Relaxed structures: R-3 YI3(0001) on Pmn21 Cu2CdSiS4(010)

2 cells of YI3(0001) on 2 of Cu2CdSiS4(010), with [1-210] along [100]; the film is strained by +0.9% and −4.3% in the plane and +1.2% along its normal. The learned potential PET-MAD placed the film on the substrate, for up to three pairs of terminations. DFT then relaxed up to 6 Å on each side of the interface, with the rest of the substrate held and the rest of the film rigid, and the same atoms of each slab alone.

The interface (16 Cd, 32 Cu, 36 I, 64 S, 16 Si and 12 Y atoms), relaxed in r2SCAN+rVV10:
176
Lattice="0 7.5793 0 -12.447 0 0 0 0 57.6" pbc="T T F"
S -11.631 1.709 6.616
S -5.407 1.709 6.616
S -11.627 5.879 6.615
S -5.404 5.879 6.615
Cu -9.551 1.845 7.356
Cu -3.327 1.845 7.356
Cu -9.55 5.731 7.361
Cu -3.327 5.731 7.361
S -8.306 7.578 7.365
S -2.083 7.578 7.365
Si -12.382 0.003 7.636
Si -6.158 0.003 7.636
Cd -12.331 3.796 7.87
Cd -6.108 3.796 7.87
S -8.683 3.788 8.025
S -2.46 3.788 8.025
S -11.865 0.005 9.743
S -5.641 0.005 9.743
Cd -9.312 0.001 9.774
Cd -3.089 0.001 9.774
Si -9.292 3.791 10.082
Si -3.068 3.791 10.082
S -11.422 3.792 10.251
S -5.199 3.792 10.251
Cu -12.436 1.859 10.932
Cu -6.212 1.859 10.932
Cu -12.437 5.728 10.93
Cu -6.214 5.728 10.93
S -8.486 2.068 11.062
S -2.263 2.068 11.062
S -8.487 5.515 11.06
S -2.263 5.515 11.06
S -11.607 1.698 13.083
S -5.383 1.698 13.083
S -11.607 5.881 13.083
S -5.383 5.881 13.083
Cu -9.338 1.911 13.192
Cu -3.114 1.911 13.192
Cu -9.338 5.668 13.192
Cu -3.114 5.668 13.192
S -8.313 0 13.923
S -2.09 0 13.923
Si -12.405 0 14.108
Si -6.181 0 14.108
Cd -12.428 3.79 14.296
Cd -6.205 3.79 14.296
S -8.74 3.79 14.367
S -2.517 3.79 14.367
S -11.852 0 16.177
Cd -9.317 0 16.247
S -5.629 0 16.177
Cd -3.093 0 16.247
Si -9.293 3.79 16.436
Si -3.07 3.79 16.436
S -11.425 3.79 16.621
S -5.202 3.79 16.621
Cu -6.226 1.879 17.352
Cu -0.003 1.879 17.352
Cu -6.226 5.7 17.352
Cu -0.003 5.7 17.352
S -8.495 2.091 17.461
S -2.271 2.091 17.461
S -8.495 5.488 17.461
S -2.271 5.488 17.461
S -11.607 1.698 19.497
S -5.383 1.698 19.497
S -11.607 5.881 19.497
S -5.383 5.881 19.497
Cu -9.338 1.911 19.607
Cu -3.114 1.911 19.607
Cu -9.338 5.668 19.607
Cu -3.114 5.668 19.607
S -8.313 0 20.338
S -2.09 0 20.338
Si -12.405 0 20.523
Si -6.181 0 20.523
Cd -12.428 3.79 20.711
Cd -6.205 3.79 20.711
S -8.74 3.79 20.782
S -2.517 3.79 20.782
S -11.852 0 22.592
S -5.629 0 22.592
Cd -9.317 0 22.662
Cd -3.093 0 22.662
Si -9.293 3.79 22.851
Si -3.07 3.79 22.851
S -11.425 3.79 23.036
S -5.202 3.79 23.036
Cu -6.226 1.879 23.767
Cu -0.003 1.879 23.767
Cu -6.226 5.7 23.767
Cu -0.003 5.7 23.767
S -8.495 2.091 23.876
S -2.271 2.091 23.876
S -8.495 5.488 23.876
S -2.271 5.488 23.876
S -11.606 1.712 25.908
S -5.388 1.711 25.914
S -11.606 5.858 25.908
S -5.388 5.856 25.914
Cu -9.335 1.912 26.023
Cu -3.116 1.907 26.021
Cu -9.335 5.659 26.024
Cu -3.115 5.66 26.023
S -8.319 7.575 26.741
S -2.087 7.574 26.726
Si -12.404 7.574 26.9
Si -6.189 7.573 26.905
Cd -12.443 3.785 27.166
S -8.751 3.785 27.192
Cd -6.205 3.783 27.192
S -2.542 3.783 27.191
S -11.799 7.571 28.969
S -5.589 7.569 28.975
Cd -9.243 7.559 29.11
Cd -3.034 7.564 29.083
Si -9.258 3.778 29.288
Si -3.031 3.777 29.292
S -11.417 3.788 29.544
S -5.187 3.774 29.584
Cu -6.419 1.941 29.676
Cu -0.18 1.946 29.651
Cu -6.412 5.612 29.667
Cu -0.188 5.627 29.668
S -8.533 2.074 30.326
S -2.288 2.061 30.305
S -8.52 5.473 30.335
S -2.297 5.49 30.313
I -4.611 0.005 33.325
I -0.485 7.403 33.313
I -6.699 3.659 33.399
I -10.851 3.773 33.392
I -2.505 3.72 33.55
I -8.754 7.549 33.455
Y -4.625 2.437 35.194
Y -8.826 2.458 35.177
Y -10.837 6.233 35.162
Y -2.617 6.243 35.161
I -10.894 1.131 36.907
I -8.81 4.915 36.947
I -4.665 4.925 36.926
I -2.587 1.101 36.952
I -6.732 1.232 36.971
I -0.499 5.068 36.965
I -10.887 3.534 40.368
I -6.753 3.687 40.395
I -2.572 3.667 40.396
I -4.663 7.324 40.368
I -8.795 7.457 40.396
I -0.53 7.476 40.395
Y -8.781 2.348 42.157
Y -0.543 2.355 42.179
Y -6.767 6.144 42.179
Y -2.558 6.138 42.157
I -6.747 1.035 43.936
I -2.57 1.016 43.938
I -8.794 4.805 43.938
I -0.524 4.824 43.936
I -10.881 1.162 43.965
I -4.657 4.952 43.965
I -2.592 3.449 47.404
I -10.89 3.591 47.433
I -6.74 3.582 47.43
I -8.815 7.239 47.404
I -4.667 7.381 47.433
I -0.516 7.371 47.43
Y -4.704 2.262 49.198
Y -0.483 2.26 49.192
Y -6.706 6.049 49.192
Y -10.928 6.052 49.198
I -10.893 0.936 50.957
I -6.74 0.93 50.955
I -2.589 1.073 50.984
I -4.67 4.725 50.957
I -0.516 4.72 50.955
I -8.812 4.863 50.984

The strained slab of R-3 YI3(0001) alone (36 I and 12 Y atoms), relaxed in r2SCAN+rVV10:
48
Lattice="0 7.5793 0 -12.447 0 0 0 0 30.72" pbc="T T F"
I -6.742 3.607 6.554
I -10.882 3.745 6.576
I -2.592 3.749 6.575
I -0.517 7.395 6.551
I -8.814 7.537 6.579
I -4.659 7.537 6.576
Y -8.851 2.417 8.348
Y -4.629 2.419 8.337
Y -10.852 6.205 8.335
Y -2.627 6.207 8.344
I -10.888 1.088 10.1
I -2.596 1.095 10.105
I -6.737 1.229 10.13
I -8.82 4.884 10.108
I -4.665 4.88 10.102
I -0.515 5.019 10.128
I -10.897 3.516 13.553
I -2.582 3.649 13.581
I -6.764 3.668 13.58
I -4.674 7.305 13.553
I -8.806 7.439 13.581
I -0.54 7.458 13.58
Y -8.791 2.33 15.342
Y -2.568 6.119 15.342
Y -0.554 2.336 15.364
Y -6.777 6.126 15.364
I -6.758 1.016 17.121
I -2.581 0.997 17.123
I -8.804 4.787 17.123
I -0.534 4.806 17.121
I -10.891 1.143 17.15
I -4.668 4.933 17.15
I -2.602 3.431 20.589
I -10.901 3.573 20.618
I -6.75 3.563 20.615
I -8.826 7.22 20.589
I -4.677 7.362 20.618
I -0.527 7.353 20.615
Y -4.715 2.244 22.383
Y -0.493 2.241 22.377
Y -10.938 6.034 22.383
Y -6.717 6.031 22.377
I -10.903 0.917 24.142
I -6.75 0.911 24.14
I -4.68 4.707 24.142
I -0.527 4.701 24.14
I -2.599 1.055 24.169
I -8.823 4.844 24.169
